Relaxed structures: amorphous Al77Zr16Hf7 oxide

A learned potential made each cell by melting and quenching, and DFT then relaxed it at 0 K.

A cell of the glass, with its volume free (Al30Hf3O63Zr6), relaxed in r2SCAN+rVV10:
102
Lattice="10.2514 0 0 0 10.2514 0 0 0 10.2514" pbc="T T T"
O 3.636 10.116 0.101
O 2.318 4.707 0.228
O 8.495 5.641 0.209
O 0.916 0.905 0.283
Zr 3.745 6.302 0.446
Al 7.265 8.741 0.367
Al 9.166 4.018 0.564
O 5.59 5.21 0.753
O 8.443 0.146 0.95
O 6.008 9.642 1.204
Hf 9.722 6.902 1.302
O 1.583 7.004 1.264
Hf 6.642 1.29 1.458
O 5.096 2.908 1.539
O 8.036 3.066 1.565
O 0.05 4.766 1.713
Al 4.255 9.713 1.665
O 7.906 7.774 1.803
Al 1.341 1.114 1.952
Al 1.845 4.473 1.975
O 0.064 8.951 1.952
O 2.25 2.635 2.111
O 3.94 8.013 2.21
O 3.539 5.279 2.307
O 2.513 10.154 2.509
O 4.882 0.801 2.714
Al 3.87 2.241 2.715
Hf 5.532 4.683 2.744
Al 9.073 10.058 2.728
Zr 1.8 8.287 2.86
O 7.44 5.42 2.989
O 7.622 0.86 3.248
O 0.037 1.128 3.181
Al 8.045 3.731 3.223
O 9.69 6.731 3.44
Al 7.675 7.211 3.496
O 1.628 4.875 3.727
O 6.174 8.225 3.758
O 6.532 3.239 3.935
O 4.079 3.487 3.943
Al 4.525 7.678 3.963
Al 0.037 5.223 4.243
O 5.034 5.955 4.241
O 8.631 9.041 4.185
O 9.427 3.652 4.252
Al 3.261 5.243 4.312
O 2.851 7.067 4.385
Zr 6.599 10.019 4.564
Al 0.059 2.109 4.699
O 0.951 8.593 4.788
O 4.054 9.075 5.104
O 5.248 1.106 5.225
O 1.571 2.677 5.205
Al 9.599 7.776 5.202
O 7.858 6.964 5.3
Zr 5.292 3.107 5.672
O 0.013 6.02 5.822
Al 2.443 8.392 5.762
O 3.606 4.673 6.074
O 9.587 1.411 6.154
Al 3.993 0.316 6.261
O 6.493 4.706 6.394
Al 6.758 6.446 6.529
O 7.23 10.122 6.5
Al 2.341 3.108 6.653
O 3.783 2.119 6.798
O 9.459 8.537 6.897
O 2.436 9.865 6.872
Al 8.934 10.214 6.876
O 2.436 7.111 7.012
O 6.615 2.278 7.229
O 5.226 7.16 7.15
Al 3.811 5.973 7.324
O 9.214 3.851 7.355
Al 0.189 5.219 7.363
Al 7.46 3.789 7.529
O 1.708 4.437 7.745
O 4.774 10.079 7.824
O 1.39 2.061 7.95
Al 9.898 2.233 7.953
Al 6.416 0.646 8.125
O 7.703 6.49 8.062
Al 9.059 7.569 8.318
O 9.146 0.69 8.528
O 0.281 6.572 8.548
Al 1.737 7.691 8.546
Al 5.236 8.407 8.587
O 4.268 5.157 8.827
Zr 2.53 0.458 8.906
O 6.836 9.323 8.913
O 6.871 4.177 9.106
O 1.033 9.192 9.063
O 3.408 7.704 9.232
Al 1.733 3.466 9.315
O 3.241 2.466 9.501
O 10.176 3.261 9.605
O 6.155 1.636 9.704
Al 6.878 5.854 9.727
Zr 5.016 3.381 9.779
O 9.016 8.302 9.906
O 5.913 7.362 9.96
Al 9.862 10.021 10.016

A cell of the glass, with its volume free (Al30Hf3O63Zr6), relaxed in r2SCAN+rVV10:
102
Lattice="10.5293 0 0 0 10.5293 0 0 0 10.5293" pbc="T T T"
O 6.215 4.746 0.047
Al 5.64 2.971 0.07
Al 3.536 5.225 0.097
O 2.246 8.238 0.172
Al 0.38 8.761 0.181
Al 0.827 3.938 0.315
Al 8.588 7.112 0.348
O 7.345 2.319 0.39
O 4.022 3.567 0.429
O 8.767 5.325 0.663
Zr 4.839 10.072 0.765
O 9.814 3.068 0.925
O 1.67 2.526 1.08
O 9.323 8.531 1.127
O 5.302 1.595 1.351
Al 3.411 2.159 1.384
O 4.902 8.097 1.518
O 0.645 10.11 1.522
O 3.237 5.999 1.637
Al 6.648 5.251 1.726
Al 3.139 7.837 1.72
O 0.663 4.99 1.801
O 7.46 6.84 1.843
O 8.592 0.815 2.036
Zr 0.048 1.475 1.981
Al 7.129 1.922 2.195
O 3.238 9.68 2.287
Al 8.672 9.604 2.35
O 7.36 3.777 2.467
Hf 9.349 4.53 2.575
Al 6.146 7.638 2.722
O 6.908 9.37 2.652
Al 1.899 5.723 2.764
O 1.79 7.522 2.938
O 5.573 5.863 3.004
O 3.531 2.314 3.171
Zr 1.542 9.593 3.341
O 9.778 2.793 3.54
O 1.274 1.142 3.591
O 6.452 1.301 3.721
O 9.801 9.581 3.788
O 9.607 5.754 4.051
O 2.053 4.628 4.182
Al 6.159 10.006 4.163
Al 2.1 2.626 4.292
Al 4.906 1.943 4.513
O 5.963 8.031 4.487
O 4.637 0.084 4.808
O 5.024 3.65 4.876
Zr 5.352 5.496 5.007
Al 9.649 2.549 5.293
O 2.258 9.484 5.281
O 3.749 6.425 5.546
Al 9.915 6.673 5.464
Al 9.263 9.687 5.468
O 7.321 9.865 5.524
O 3.072 1.937 5.682
O 0.795 2.75 5.72
Al 2.223 5.673 5.666
O 1.076 7.087 5.709
O 8.803 7.983 5.723
Al 7.03 7.902 5.922
Al 3.338 0.17 5.954
O 8.358 3.413 5.998
O 7.131 6.048 5.967
O 9.078 0.958 6.064
O 5.848 1.763 6.379
Al 7.282 0.816 6.529
Al 1.556 8.601 6.646
O 0.063 9.594 6.73
Al 8.238 4.91 6.759
Al 2.038 2.919 7.048
O 9.779 5.739 6.961
O 1.934 4.713 7.104
O 5.323 4.674 7.44
Al 5.166 2.928 7.513
O 6.187 7.907 7.514
O 3.007 10.295 7.63
O 2.073 7.636 8.048
Hf 10.199 0.613 8.082
O 3.533 2.571 8.077
O 7.336 10.437 8.074
O 1.265 1.76 8.269
O 7.754 4.934 8.44
Zr 0.688 5.901 8.519
Hf 6.072 6.101 8.625
Al 2.881 1.08 8.816
O 8.801 1.845 8.891
O 5.973 2.293 8.983
Al 6.505 9.008 8.975
O 10.381 4.176 9.262
Al 3.301 7.983 9.27
O 4.694 9.079 9.449
Al 7.276 1.094 9.495
O 4.241 6.438 9.524
O 0.08 9.985 9.492
O 7.286 7.516 9.704
O 10.273 7.17 9.834
Zr 8.508 3.758 9.908
O 1.956 5.031 9.947
O 6.699 10.209 10.411
O 3.375 0.822 10.486

A cell of the glass, with its volume free (Al30Hf2O63Zr7), relaxed in r2SCAN+rVV10:
102
Lattice="10.5728 0 0 0 10.5728 0 0 0 10.5728" pbc="T T T"
O 7.284 3.809 0.183
Al 6.978 8.98 0.208
Al 1.725 7.024 0.412
O 5.515 8.074 0.447
Zr 6.813 1.365 0.51
O 10.282 9.996 0.579
O 9.623 4.745 0.802
O 4.757 0.459 0.896
O 4.809 4.786 0.875
Zr 3.785 9.134 0.915
O 1.755 5.38 0.967
Al 10.147 1.087 1.073
Zr 3.051 3.743 1.234
Al 5.046 6.526 1.172
O 1.801 8.652 1.245
O 8.664 1.933 1.354
O 7.36 10.002 1.632
Al 6.416 4.279 1.674
O 6.597 6.134 1.928
O 1.192 3.239 1.959
Al 0.299 4.803 2.092
O 3.746 7.242 2.12
O 6.004 2.462 2.154
Al 0.595 9.478 2.251
Al 4.533 0.944 2.642
O 0.349 0.798 2.652
O 3.514 2.38 2.727
O 3.665 9.951 2.87
O 9.705 8.734 3.022
Al 8.031 9.372 3.133
O 3.192 4.861 3.179
O 0.801 6.296 3.151
Al 2.621 6.485 3.286
Al 0.644 2.44 3.41
O 10.052 3.807 3.537
O 6.902 4.351 3.492
Al 6.99 6.25 3.694
O 6.999 8.12 3.785
O 1.315 9.262 3.927
Al 6.246 2.629 3.989
O 8.719 5.99 4.019
O 5.49 0.955 4.213
Al 3.3 3.494 4.205
Al 8.528 4.149 4.42
O 7.922 2.399 4.483
Al 10.231 6.691 4.489
Al 3.051 9.287 4.46
O 8.571 10.309 4.544
O 1.84 2.634 4.704
O 2.956 7.43 4.745
Al 10.295 9.59 4.676
O 4.879 3.27 4.972
O 5.992 6.333 5.272
Al 6.148 8.106 5.331
O 4.802 9.161 5.275
O 2.958 0.175 5.598
Al 4.745 0.301 5.741
O 9.909 8.14 5.744
O 0.101 0.202 5.912
Hf 8.735 1.292 5.917
O 0.457 5.962 5.921
O 3.166 4.889 6.014
O 10.237 2.573 6.13
O 8.448 4.521 6.192
Al 3.235 6.6 6.284
Zr 1.551 1.556 6.5
Al 4.348 3.753 6.593
O 7.192 7.909 6.797
Al 8.683 8.791 7.048
O 7.27 2.165 7.111
Hf 10.212 4.421 7.099
O 3.618 2.274 7.183
Al 6.257 6.267 7.199
Al 0.4 7.363 7.202
O 8.176 10.413 7.284
O 5.368 0.324 7.388
O 4.595 7.111 7.441
O 2.148 7.589 7.412
O 5.589 4.56 7.461
O 1.181 3.344 7.918
Al 6.966 0.738 8.245
O 10.217 6.146 8.247
O 10.053 8.681 8.196
O 1.859 0.857 8.447
Zr 7.065 3.629 8.534
Al 3.5 7.999 8.563
O 7.285 5.854 8.667
Zr 3.989 1.043 8.847
O 9.131 4.022 8.913
Al 1.399 2.341 9.307
O 3.687 9.598 9.334
O 5.649 2.155 9.354
O 8.077 1.789 9.47
O 6.688 10.285 9.692
Zr 9.001 6.005 9.842
Al 9.922 8.761 9.971
O 3.207 7.215 10.092
O 2.929 2.54 10.163
O 8.312 8.027 10.227
O 0.057 2.185 10.368
Al 9.052 3.124 10.54
O 0.091 7.256 10.466

A cell of the glass, with its volume free (Al30Hf3O63Zr6), relaxed in r2SCAN+rVV10:
102
Lattice="10.4107 0 0 0 10.4107 0 0 0 10.4107" pbc="T T T"
Zr 9.681 1.987 0.018
O 8.655 7.961 0.111
O 8.397 0.286 0.154
Al 1.622 4.486 0.199
O 5.563 8.038 0.449
Al 7.147 7.318 0.649
Al 4.033 6.02 0.825
O 0.623 9.711 0.842
Al 7.081 4.007 0.916
O 5.33 0.337 1.04
O 0.588 3.332 0.979
Al 4.431 9.25 1.184
O 5.382 4.777 1.265
O 10.35 6.493 1.308
O 3.337 1.929 1.414
O 2.45 5.459 1.406
O 6.61 2.391 1.903
O 8.505 4.44 1.942
O 9.376 1.895 2.047
O 7.239 6.849 2.364
O 2.346 8.049 2.427
Al 10.049 3.5 2.524
Al 9.093 6.014 2.5
O 4.446 6.834 2.469
Al 1.01 9.207 2.48
Al 5.145 1.128 2.64
Al 1.401 6.467 2.582
Al 5.766 5.735 2.666
Al 2.497 1.716 2.931
O 4.252 9.718 2.878
Al 7.939 1.707 3.077
O 0.261 5.052 3.222
O 1.371 0.344 3.27
O 0.056 7.943 3.351
O 6.549 0.635 3.635
O 1.217 2.803 3.638
Al 3.815 8.16 3.649
O 4.046 1.969 3.873
O 8.93 0.386 4.089
O 6.322 5.145 4.144
O 8.767 2.962 4.214
O 8.633 6.144 4.233
O 2.163 6.154 4.348
Al 7.019 6.981 4.5
Al 7.471 9.979 4.65
O 5.435 7.856 4.712
Hf 0.178 1.296 4.775
Al 9.655 7.542 4.819
O 8.109 8.388 4.768
Zr 1.285 4.411 5.049
O 2.856 8.579 5.164
Hf 7.815 4.373 5.339
Al 4.467 2.441 5.566
O 1.878 0.78 5.798
O 9.849 4.997 5.8
Al 2.215 7.038 5.895
O 6.159 2.964 5.965
O 3.347 3.642 6.245
O 6.941 6.342 6.215
O 0.404 7.745 6.156
O 0.589 2.88 6.274
Al 3.041 9.919 6.347
O 6.952 10.066 6.314
O 4.347 0.908 6.497
Al 5.297 7.504 6.497
O 9.812 0.646 6.598
O 3.821 6.543 6.639
O 1.643 5.484 6.945
O 4.4 8.981 7.242
Al 8.313 0.163 7.355
O 8.023 4.05 7.422
Al 5.569 10.406 7.383
Al 0.187 8.678 7.632
Zr 1.13 1.416 7.694
O 1.759 9.608 7.701
Al 6.455 3.007 7.782
Zr 10.234 4.646 7.769
Hf 3.582 4.987 7.917
O 7.229 1.39 8.037
O 5.556 4.559 8.071
O 6.005 7.471 8.191
O 8.964 9.174 8.15
Zr 7.182 5.887 8.275
O 9.176 6.302 8.413
O 0.12 2.914 8.774
O 5.782 9.943 9.054
O 0.101 0.442 9.233
O 2.527 1.068 9.25
Al 4.743 8.309 9.166
O 5.186 2.334 9.27
O 0.559 8.215 9.319
O 0.761 5.451 9.47
O 3.906 6.445 9.498
O 2.897 3.798 9.562
Al 1.773 9.769 9.72
Al 10.078 6.79 9.985
Al 9.533 9.427 10.017
Al 3.578 2.211 10.076
O 7.863 2.938 10.089
Zr 6.595 1.1 10.16
O 3.358 9.065 10.185
O 7.247 5.685 10.309

A cell of the glass, with its volume free (Al30Hf3O63Zr6), relaxed in r2SCAN+rVV10:
102
Lattice="10.3513 0 0 0 10.3513 0 0 0 10.3513" pbc="T T T"
Al 7.096 4.086 0.038
O 8.993 0.547 0.101
Al 7.373 1.391 0.09
O 4.871 8.312 0.34
O 3.464 2.407 0.515
O 0.879 1.478 0.679
O 7.884 8.299 0.739
Al 6.356 9.152 0.744
O 2.147 4.626 0.751
Al 3.989 4.069 0.872
O 6.607 5.833 0.984
O 8.708 4.348 1.059
O 6.907 2.657 1.248
O 4.203 5.892 1.292
O 2.043 7.691 1.522
O 10.208 9.202 1.604
Al 9.975 0.612 1.675
O 2.678 10.002 1.669
Al 2.474 6.058 1.754
Zr 8.471 6.499 1.82
Zr 2.387 1.634 2.143
O 0.182 5.798 2.132
O 6.288 10.159 2.116
Al 8.067 3.232 2.524
O 4.783 3.894 2.53
O 9.091 1.756 2.578
Al 5.651 5.482 2.559
Al 1.377 9.071 2.572
O 0.851 0.508 3.231
O 4.15 1.421 3.167
O 7.344 4.917 3.214
O 1.406 3.075 3.309
Al 5.141 10.31 3.341
O 8.268 7.553 3.406
O 2.557 5.883 3.498
Al 5.055 2.782 3.891
Zr 0.705 4.959 3.884
O 5.164 6.52 3.887
Al 10.28 1.932 4.049
O 9.438 3.614 3.974
O 6.882 2.606 4.126
O 1.811 8.299 4.129
O 4.342 8.951 4.133
Al 3.48 7.327 4.171
O 5.657 0.501 5.011
O 9.532 5.908 5.143
Al 8.636 7.517 5.083
O 9.087 1.228 5.216
Hf 7.938 4.172 5.257
O 4.253 3.259 5.368
Al 7.226 1.262 5.472
O 9.722 8.799 5.576
Al 5.602 6.579 5.654
Al 1.281 8.834 5.714
O 1.473 2.127 5.756
Al 4.498 9.68 5.779
O 1.558 4.913 5.88
O 3.864 7.085 5.924
Al 2.632 3.437 6.013
O 6.293 5.009 5.976
O 7.043 7.637 6.002
O 2.823 10.037 6.141
Al 9.304 0.084 6.611
O 7.177 2.701 6.649
O 7.553 10.28 6.67
O 9.257 4.064 6.845
Al 1.761 0.88 6.919
Al 0.018 5.444 6.873
O 1.39 7.498 6.904
O 0.626 9.922 7.092
O 5.287 9.348 7.343
Zr 2.834 6.055 7.545
O 9.353 6.762 7.513
Al 7.076 8.777 7.471
O 3.298 3.96 7.611
Zr 5.479 3.828 7.653
O 4.914 5.855 7.822
O 9.471 1.334 7.913
Al 0.074 8.231 7.936
Al 8.597 2.875 7.981
O 4.714 1.866 8.183
O 1.721 1.673 8.493
O 0.994 5.368 8.452
O 8.818 8.916 8.485
Al 5.128 0.19 8.602
Al 8.194 6.602 8.815
O 6.707 7.587 8.777
O 7.34 5.063 8.863
O 7.28 2.639 9.181
Al 3.271 1.801 9.256
O 3.209 7.015 9.297
O 3.548 0.021 9.364
Al 0.116 1.589 9.396
O 9.866 3.257 9.364
O 0.798 8.761 9.517
O 6.401 0.062 9.786
Hf 5.243 6.486 9.754
O 5.166 4.25 9.865
O 9.404 6.584 10.157
Zr 0.212 4.846 10.321
Hf 2.772 8.754 10.311
Al 9.389 8.97 10.301

A cell of the glass, with its volume free (Al30Hf3O63Zr6), relaxed in r2SCAN+rVV10:
102
Lattice="10.3773 0 0 0 10.3773 0 0 0 10.3773" pbc="T T T"
O 2.688 2.4 0.038
O 0.453 1.094 0.261
Al 10.351 2.991 0.372
Al 0.785 8.569 0.456
Al 3.655 5.499 0.63
O 0.686 6.743 0.563
O 7.197 0.274 0.719
O 4.58 4.018 0.671
Al 5.345 7.849 0.845
O 7.134 7.811 0.756
Al 8.114 6.327 0.985
Al 8.229 9.228 1.085
O 6.991 5.021 1.222
O 4.399 1.288 1.264
O 2.262 9.229 1.376
O 2.409 4.75 1.67
O 9.177 2.023 1.773
O 10.198 4.32 1.803
O 4.143 6.775 1.752
O 10.194 9.332 1.847
Al 5.77 0.333 1.851
Al 0.967 5.661 1.991
Al 0.113 0.796 2.159
O 5.082 9.102 2.219
Zr 3.183 2.881 2.361
O 9.008 6.886 2.405
O 1.551 1.77 2.586
Al 6.356 4.742 2.818
O 7.859 9.252 2.835
Al 9.261 3.333 2.947
Zr 3.272 8.217 2.87
O 1.351 7.059 3.02
Al 10.25 8.011 3.055
O 6.502 1.109 3.232
O 4.991 3.774 3.248
O 7.68 3.822 3.547
O 6.182 6.261 3.665
O 9.719 0.529 3.857
Al 7.919 0.339 4.048
O 3.968 1.613 4.05
Zr 7.627 7.643 4.149
O 2.294 3.91 4.347
O 2.342 9.416 4.293
Hf 5.771 2.454 4.606
O 9.964 3.367 4.598
O 3.898 7.266 4.655
O 9.858 8.412 4.697
Al 2.948 0.569 4.942
O 8.798 6.132 4.971
O 7.467 9.419 5.181
O 7.59 1.716 5.338
Al 1.153 2.882 5.259
Al 5.259 6.182 5.287
Al 0.139 10.164 5.337
O 1.392 1.175 5.418
Hf 8.352 4.156 5.653
O 6.316 4.359 5.677
Al 2.527 4.915 5.804
O 1.603 6.421 5.955
O 6.384 7.355 5.966
Zr 2.789 8.259 6.129
O 4.172 5.154 6.317
Hf 10.087 7.018 6.346
O 3.794 10.204 6.306
O 9.497 0.412 6.649
O 5.165 2.252 6.584
O 0.899 9.01 6.637
Al 7.025 8.803 6.746
O 1.706 3.674 6.823
Al 7.997 1.253 7.108
O 9.183 5.268 7.198
O 8.292 3.007 7.328
Al 5.223 3.971 7.27
Al 4.895 0.681 7.394
O 4.072 7.712 7.437
O 6.534 10.374 7.399
O 8.493 8.099 7.46
O 1.598 1.377 8.33
O 6.536 4.611 8.405
O 0.302 6.946 8.352
Zr 0.077 0.147 8.485
O 3.964 3.519 8.527
Al 2.177 3.07 8.561
Al 8.375 4.363 8.55
O 8.562 0.901 8.868
Al 9.082 7.434 8.947
O 4.307 0.898 9.008
Al 4.074 7.297 9.065
Al 1.088 5.843 9.436
O 1.498 9.267 9.369
O 0.919 4.077 9.51
O 2.805 6.136 9.533
O 8.575 5.946 9.708
O 8.802 3.28 9.935
Al 4.506 2.444 10.022
O 6.294 2.649 10.042
O 5.237 6.282 9.998
O 4.346 8.723 10.036
O 9.379 8.774 10.049
Al 6.04 4.559 10.123
Zr 2.764 0.295 10.235
Al 7.803 1.767 10.224
